Relaxed surfaces of La2BaO4 (Cmce)

Miller indices refer to the conventional cell with roughly a = 7.0 Å, b = 13.5 Å, c = 6.3 Å. A slab's termination, or an adsorbate's site, needn't be the most stable one. Unless it was free, the lattice is the bulk crystal's, which may come from another functional.

A (100) slab (8 Ba, 16 La and 32 O atoms), relaxed in r2SCAN with the first 24 atoms held:
56
Lattice="6.4868 0 0 0 13.6003 0 0 0 29.2386" pbc="T T F"
Ba 0 0 12.939
La 2.898 2.36 12.939
O 5.235 2.418 12.939
O 1.991 4.383 12.939
La 6.141 4.44 12.939
Ba 3.243 6.8 12.939
La 0.346 9.16 12.939
O 4.496 9.218 12.939
O 1.252 11.183 12.939
La 3.589 11.24 12.939
O 1.622 1.331 14.619
O 4.865 5.47 14.619
O 1.622 8.131 14.619
O 4.865 12.27 14.619
Ba 3.243 0 16.299
La 0.346 2.36 16.299
O 4.496 2.418 16.299
O 1.252 4.383 16.299
La 3.589 4.44 16.299
Ba 0 6.8 16.299
La 2.898 9.16 16.299
O 5.235 9.218 16.299
O 1.991 11.183 16.299
La 6.141 11.24 16.299
O 2.901 6.732 9.057
O 0.343 13.533 9.057
O 4.218 2.494 9.584
Ba 0.158 6.762 9.602
O 5.513 9.294 9.584
Ba 3.085 13.562 9.602
O 0.987 4.109 9.717
O 2.256 10.909 9.717
La 6.441 2.067 9.884
La 3.212 4.586 9.866
La 3.289 8.867 9.884
La 0.031 11.386 9.866
O 4.939 5.544 11.299
O 4.791 12.344 11.299
O 1.719 1.229 11.376
O 1.524 8.029 11.376
O 1.548 1.256 17.94
O 4.767 5.571 17.862
O 1.696 8.056 17.94
O 4.963 12.371 17.862
La 3.274 2.214 19.373
La 0.046 4.733 19.354
La 6.456 9.014 19.373
La 3.197 11.533 19.354
O 5.499 2.691 19.522
O 4.231 9.491 19.522
Ba 6.329 0.038 19.637
Ba 3.402 6.839 19.637
O 2.269 4.307 19.655
O 0.974 11.107 19.655
O 3.586 0.068 20.182
O 6.144 6.868 20.182

A (111) slab (6 Ba, 12 La and 24 O atoms), relaxed in r2SCAN with the first 14 atoms held:
42
Lattice="7.5848 0 0 2.9763 8.8526 0 0 0 28.179" pbc="T T F"
O 6.546 4.842 12.314
La 8.213 6.492 12.413
O 2.441 5.218 12.453
La 6.725 2.572 12.884
O 4.16 8.021 13.658
O 8.264 8.187 14.022
Ba 3.12 0.981 14.089
Ba 4.609 5.407 14.089
O 0.953 2.627 14.157
O 5.057 2.793 14.521
La 10.077 8.242 15.295
O 6.776 5.596 15.726
La 8.589 4.322 15.766
O 2.672 5.971 15.865
O 9.454 8.718 8.016
La 7.769 1.758 8.522
La 9.577 6.554 8.688
O 1.903 0.704 8.973
O 8.587 4.111 9.092
Ba 4.417 0.73 9.46
Ba 6.009 5.129 9.752
O 4.453 3.252 9.881
O 3.835 6.615 9.86
O 7.97 7.09 10.21
O 7.303 1.421 10.826
La 2.505 3.442 10.881
La 4.186 8.536 11.214
O 2.905 1.175 11.567
O 3.335 0.786 16.612
La 5.032 2.277 16.965
La 6.712 7.372 17.298
O 6.523 0.54 17.353
O 8.832 3.724 17.968
O 5.382 4.199 18.318
O 4.764 7.562 18.298
Ba 3.209 5.685 18.427
Ba 1.824 1.231 18.719
O 8.215 6.702 19.087
O 4.338 1.257 19.206
La 7.225 4.259 19.491
La 6.057 0.203 19.657
O 7.348 2.096 20.163
